Relaxed structures: Pm-3m FeRh(100) on 6H SiC(10-10)

5 cells of FeRh(100) on 1 of SiC(10-10), with [010] along [1-210]; the film is strained by +3.0% and +1.1% in the plane and −2.3% along its normal. The learned potential PET-MAD placed the film on the substrate, for up to three pairs of terminations. DFT then relaxed up to 6 Å on each side of the interface, with the rest of the substrate held and the rest of the film rigid, and the same atoms of each slab alone.

The interface (42 C, 20 Fe, 20 Rh and 42 Si atoms), relaxed in r2SCAN+rVV10:
124
Lattice="3.0743 0 0 0 15.0858 0 0 0 43.2" pbc="T T F"
Si 1.538 5.045 6.94
C 1.537 11.921 6.963
C 1.533 6.829 7.08
Si 1.532 10.199 7.209
Si 3.07 7.479 7.762
C 3.07 9.378 7.795
C 0.001 1.846 7.974
Si 3.073 0.132 8.1
Si 1.537 2.516 8.674
C 1.538 4.379 8.743
Si 1.536 12.536 8.672
C 1.537 14.413 8.702
Si 0.001 5.031 9.607
C 3.073 6.912 9.619
Si 3.073 10.065 9.635
C 3.074 11.944 9.612
Si 1.537 0.032 10.532
C 1.537 1.903 10.521
Si 1.535 7.527 10.489
C 1.536 9.428 10.492
Si 3.074 2.523 11.385
C 0.001 4.409 11.391
Si 3.074 12.567 11.383
C 3.074 14.45 11.382
Si 1.537 5.031 12.275
C 1.537 6.916 12.275
Si 1.537 10.062 12.275
C 1.537 11.948 12.275
Si 0 0.004 13.162
C 0 1.895 13.162
Si 0 7.547 13.162
C 0 9.438 13.162
Si 1.537 2.519 14.05
C 1.537 4.405 14.05
Si 1.537 12.574 14.05
C 1.537 14.459 14.05
Si 0 5.031 14.937
C 0 6.916 14.937
Si 0 10.062 14.937
C 0 11.948 14.937
Si 1.537 0.004 15.825
C 1.537 1.895 15.825
Si 1.537 7.547 15.825
C 1.537 9.438 15.825
Si 0 2.519 16.712
C 0 4.405 16.712
Si 0 12.574 16.712
C 0 14.459 16.712
Si 1.537 5.031 17.599
C 1.537 6.916 17.599
Si 1.537 10.062 17.599
C 1.537 11.948 17.599
Si 0 0.004 18.487
C 0 1.895 18.487
Si 0 7.547 18.487
C 0 9.438 18.487
Si 1.537 2.519 19.374
C 1.537 4.405 19.374
Si 1.537 12.574 19.374
C 1.537 14.459 19.374
C 0.001 6.913 20.246
Si 0 5.03 20.252
Si 0 10.068 20.278
C 0 11.952 20.262
Si 1.538 7.571 21.1
Si 1.537 15.081 21.148
C 1.537 1.893 21.177
C 1.537 9.443 21.178
C 3.073 4.41 22.033
Si 3.074 12.545 22.046
C 0 14.446 22.033
Si 0 2.534 22.054
Si 1.536 5.07 22.9
C 1.538 6.928 22.85
C 1.537 11.896 22.912
Si 1.538 10.013 23.019
Si 0.001 7.539 23.702
Si 0 15.082 23.793
C 0 1.917 23.88
C 0.001 9.41 23.927
C 1.537 14.334 24.614
Si 1.537 2.718 24.732
C 1.537 4.547 24.66
Si 1.537 12.389 24.736
Fe 0 5.286 25.698
Fe 0 10.677 25.74
Fe 0 8.055 25.935
Fe 0 13.984 26.01
Fe 0 1.403 26.108
Rh 1.537 3.311 27.239
Rh 1.537 6.456 27.394
Rh 1.537 9.416 27.448
Rh 1.537 12.346 27.383
Rh 1.537 0.254 27.641
Fe 0 4.845 28.731
Fe 0 1.909 28.857
Fe 0 7.898 28.869
Fe 0 10.88 28.851
Fe 0 13.807 28.922
Rh 1.537 3.385 30.29
Rh 1.537 6.346 30.303
Rh 1.537 9.373 30.347
Rh 1.537 12.356 30.347
Rh 1.537 0.33 30.375
Fe 0 1.837 31.795
Fe 0 4.854 31.795
Fe 0 7.871 31.795
Fe 0 10.889 31.795
Fe 0 13.906 31.795
Rh 1.537 0.329 33.253
Rh 1.537 3.346 33.253
Rh 1.537 6.363 33.253
Rh 1.537 9.38 33.253
Rh 1.537 12.397 33.253
Fe 0 1.837 34.712
Fe 0 4.854 34.712
Fe 0 7.871 34.712
Fe 0 10.889 34.712
Fe 0 13.906 34.712
Rh 1.537 0.329 36.17
Rh 1.537 3.346 36.17
Rh 1.537 6.363 36.17
Rh 1.537 9.38 36.17
Rh 1.537 12.397 36.17

The strained slab of Pm-3m FeRh(100) alone (20 Fe and 20 Rh atoms), relaxed in r2SCAN+rVV10:
40
Lattice="3.0743 0 0 0 15.0858 0 0 0 24" pbc="T T F"
Fe 3.069 1.858 7.086
Fe 3.069 4.875 7.086
Fe 3.069 7.893 7.086
Fe 3.069 10.91 7.086
Fe 3.069 13.927 7.086
Rh 1.523 0.35 8.351
Rh 1.523 3.367 8.351
Rh 1.523 6.384 8.351
Rh 1.523 9.401 8.351
Rh 1.523 12.418 8.351
Fe 3.07 1.859 9.826
Fe 3.07 4.875 9.826
Fe 3.07 7.893 9.826
Fe 3.07 10.91 9.826
Fe 3.07 13.927 9.826
Rh 1.536 0.35 11.27
Rh 1.536 3.367 11.27
Rh 1.536 6.384 11.27
Rh 1.536 9.401 11.27
Rh 1.536 12.418 11.27
Fe 3.073 1.858 12.729
Fe 3.073 4.875 12.729
Fe 3.073 7.893 12.729
Fe 3.073 10.91 12.729
Fe 3.073 13.927 12.729
Rh 1.535 0.35 14.188
Rh 1.535 3.367 14.188
Rh 1.535 6.384 14.188
Rh 1.535 9.401 14.188
Rh 1.535 12.418 14.188
Fe 3.073 1.858 15.646
Fe 3.073 4.875 15.646
Fe 3.073 7.893 15.646
Fe 3.073 10.91 15.646
Fe 3.073 13.927 15.646
Rh 1.535 0.35 17.105
Rh 1.535 3.367 17.105
Rh 1.535 6.384 17.105
Rh 1.535 9.401 17.105
Rh 1.535 12.418 17.105

The interface (42 C, 20 Fe, 20 Rh and 42 Si atoms), relaxed in r2SCAN+rVV10:
124
Lattice="3.0743 0 0 0 15.0858 0 0 0 43.2" pbc="T T F"
C 1.539 1.813 6.708
Si 1.536 0.103 6.779
Si 0 2.552 7.351
C 0.001 14.342 7.362
Si 3.072 12.49 7.459
C 3.072 4.348 7.584
Si 1.535 5.103 8.197
C 1.536 11.892 8.33
C 1.534 6.904 8.452
Si 1.535 10.034 8.471
Si 0.001 0.03 9.244
C 0.001 1.878 9.232
Si 3.071 7.5 9.169
C 3.072 9.418 9.243
Si 1.538 2.534 10.088
C 1.538 4.403 10.113
Si 1.536 12.566 10.129
C 1.538 14.433 10.085
Si 0 5.029 10.972
C 3.074 6.921 11.017
Si 3.073 10.047 11.037
C 3.074 11.932 10.991
Si 1.537 0.019 11.888
C 1.537 1.891 11.884
Si 1.536 7.52 11.877
C 1.536 9.431 11.886
Si 0 2.519 12.77
C 0 4.405 12.77
Si 0 12.574 12.77
C 0 14.459 12.77
Si 1.537 5.031 13.657
C 1.537 6.916 13.657
Si 1.537 10.062 13.657
C 1.537 11.948 13.657
Si 0 0.004 14.545
C 0 1.895 14.545
Si 0 7.547 14.545
C 0 9.438 14.545
Si 1.537 2.519 15.432
C 1.537 4.405 15.432
Si 1.537 12.574 15.432
C 1.537 14.459 15.432
Si 0 5.031 16.32
C 0 6.916 16.32
Si 0 10.062 16.32
C 0 11.948 16.32
Si 1.537 0.004 17.207
C 1.537 1.895 17.207
Si 1.537 7.547 17.207
C 1.537 9.438 17.207
Si 0 2.519 18.095
C 0 4.405 18.095
Si 0 12.574 18.095
C 0 14.459 18.095
Si 1.537 5.031 18.982
C 1.537 6.916 18.982
Si 1.537 10.062 18.982
C 1.537 11.948 18.982
C 0 9.434 19.849
C 3.074 1.885 19.897
Si 0 7.551 19.854
Si 3.073 15.076 19.91
C 1.538 4.381 20.727
Si 1.536 2.494 20.799
Si 1.537 12.568 20.775
C 1.536 14.456 20.821
Si 0.001 5.018 21.569
C 0.001 6.893 21.618
Si 0 10.063 21.614
C 3.074 11.944 21.652
Si 1.538 7.519 22.494
C 1.537 9.399 22.47
C 1.535 1.872 22.626
Si 1.533 15.071 22.658
C 0.001 4.385 23.305
Si 3.072 2.525 23.52
Si 3.073 12.592 23.461
C 3.07 14.46 23.574
Si 1.539 4.934 24.161
Si 1.538 10.078 24.204
C 1.536 11.911 24.237
C 1.54 6.84 24.269
C 0.002 9.374 25.039
Si 0.003 7.535 25.143
Fe 1.574 14.815 25.49
Fe 1.551 3.26 26.05
Fe 1.548 12.369 26.145
Fe 1.545 5.889 26.287
Fe 1.546 9.411 26.591
Rh 0.016 1.518 27.029
Rh 0.015 13.853 27.517
Rh 0.009 7.523 27.639
Rh 0.011 4.57 27.688
Rh 0.01 11.015 27.754
Fe 1.55 0.353 28.855
Fe 1.548 2.977 28.907
Fe 1.548 9.246 29.008
Fe 1.547 6.128 29.124
Fe 1.549 12.448 29.109
Rh 0.012 1.697 30.527
Rh 0.011 4.637 30.521
Rh 0.011 7.721 30.519
Rh 0.011 10.791 30.541
Rh 0.012 13.88 30.497
Fe 1.548 0.202 31.969
Fe 1.548 3.219 31.969
Fe 1.548 6.236 31.969
Fe 1.548 9.253 31.969
Fe 1.548 12.271 31.969
Rh 0.011 1.71 33.427
Rh 0.011 4.728 33.427
Rh 0.011 7.745 33.427
Rh 0.011 10.762 33.427
Rh 0.011 13.779 33.427
Fe 1.548 0.202 34.886
Fe 1.548 3.219 34.886
Fe 1.548 6.236 34.886
Fe 1.548 9.253 34.886
Fe 1.548 12.271 34.886
Rh 0.011 1.71 36.344
Rh 0.011 4.728 36.344
Rh 0.011 7.745 36.344
Rh 0.011 10.762 36.344
Rh 0.011 13.779 36.344

The interface (42 C, 20 Fe, 20 Rh and 42 Si atoms), relaxed in r2SCAN+rVV10:
124
Lattice="3.0743 0 0 0 15.0858 0 0 0 43.2" pbc="T T F"
Si 3.066 12.787 6.528
C 1.531 11.799 7.103
Si 1.53 9.98 7.349
C 1.536 5.955 7.85
C 3.067 9.108 7.821
Si 0.001 0.016 8.056
C 3.073 1.814 8.055
Si 3.071 7.008 8.078
Si 1.535 2.582 8.66
C 1.535 4.7 8.771
Si 1.537 12.525 8.942
C 1.538 14.396 8.883
Si 3.074 9.995 9.818
C 0 11.881 9.783
Si 3.073 5.052 9.857
C 0.001 6.914 9.935
C 1.538 1.963 10.611
Si 1.538 0.061 10.655
Si 1.537 7.526 10.732
C 1.537 9.413 10.671
Si 0 2.513 11.537
C 0.001 14.475 11.546
C 0 4.388 11.591
Si 0 12.585 11.583
Si 1.537 5.031 12.466
C 1.537 6.916 12.466
Si 1.537 10.062 12.466
C 1.537 11.948 12.466
Si 0 0.004 13.353
C 0 1.895 13.353
Si 0 7.547 13.353
C 0 9.438 13.353
Si 1.537 2.519 14.241
C 1.537 4.405 14.241
Si 1.537 12.574 14.241
C 1.537 14.459 14.241
Si 0 5.031 15.128
C 0 6.916 15.128
Si 0 10.062 15.128
C 0 11.948 15.128
Si 1.537 0.004 16.016
C 1.537 1.895 16.016
Si 1.537 7.547 16.016
C 1.537 9.438 16.016
Si 0 2.519 16.903
C 0 4.405 16.903
Si 0 12.574 16.903
C 0 14.459 16.903
Si 1.537 5.031 17.791
C 1.537 6.916 17.791
Si 1.537 10.062 17.791
C 1.537 11.948 17.791
Si 0 0.004 18.678
C 0 1.895 18.678
Si 0 7.547 18.678
C 0 9.438 18.678
Si 1.537 2.519 19.566
C 1.537 4.405 19.566
Si 1.537 12.574 19.566
C 1.537 14.459 19.566
Si 0 5.05 20.426
C 3.072 6.932 20.458
Si 3.074 10.08 20.494
C 0 11.956 20.494
C 1.538 1.877 21.3
Si 1.539 15.061 21.335
Si 1.535 7.569 21.361
C 1.536 9.452 21.406
Si 0.001 2.512 22.142
C 0 4.392 22.17
C 0.002 14.44 22.208
Si 0.003 12.557 22.356
Si 1.537 5.01 23.032
C 1.531 6.878 23.126
Si 1.539 10.094 23.241
C 1.541 11.955 23.267
C 0.002 1.881 23.866
Si 0.004 15.066 23.965
Si 3.067 7.531 24.056
C 0.002 9.388 24.132
Si 1.539 2.383 24.737
C 1.54 4.35 24.788
C 1.541 14.582 24.854
Fe 1.543 12.653 25.404
Si 0.004 5.048 25.625
Fe 1.568 9.586 25.855
Fe 1.573 6.962 26.218
Fe 1.552 0.544 26.467
Fe 1.551 3.446 26.825
Rh 0.022 11.168 27.45
Rh 0.023 8.284 27.723
Rh 0.018 14.063 27.756
Rh 0.021 5.361 27.903
Rh 0.016 1.907 27.963
Fe 1.56 9.797 29.067
Fe 1.557 12.575 29.061
Fe 1.558 3.676 29.238
Fe 1.56 6.818 29.247
Fe 1.556 0.438 29.3
Rh 0.022 11.18 30.634
Rh 0.021 2.106 30.719
Rh 0.023 5.2 30.712
Rh 0.023 8.251 30.67
Rh 0.02 14.095 30.676
Fe 1.558 0.626 32.138
Fe 1.558 3.643 32.138
Fe 1.558 6.66 32.138
Fe 1.558 9.678 32.138
Fe 1.558 12.695 32.138
Rh 0.021 2.135 33.597
Rh 0.021 5.152 33.597
Rh 0.021 8.169 33.597
Rh 0.021 11.186 33.597
Rh 0.021 14.203 33.597
Fe 1.558 0.626 35.055
Fe 1.558 3.643 35.055
Fe 1.558 6.66 35.055
Fe 1.558 9.678 35.055
Fe 1.558 12.695 35.055
Rh 0.021 2.135 36.514
Rh 0.021 5.152 36.514
Rh 0.021 8.169 36.514
Rh 0.021 11.186 36.514
Rh 0.021 14.203 36.514
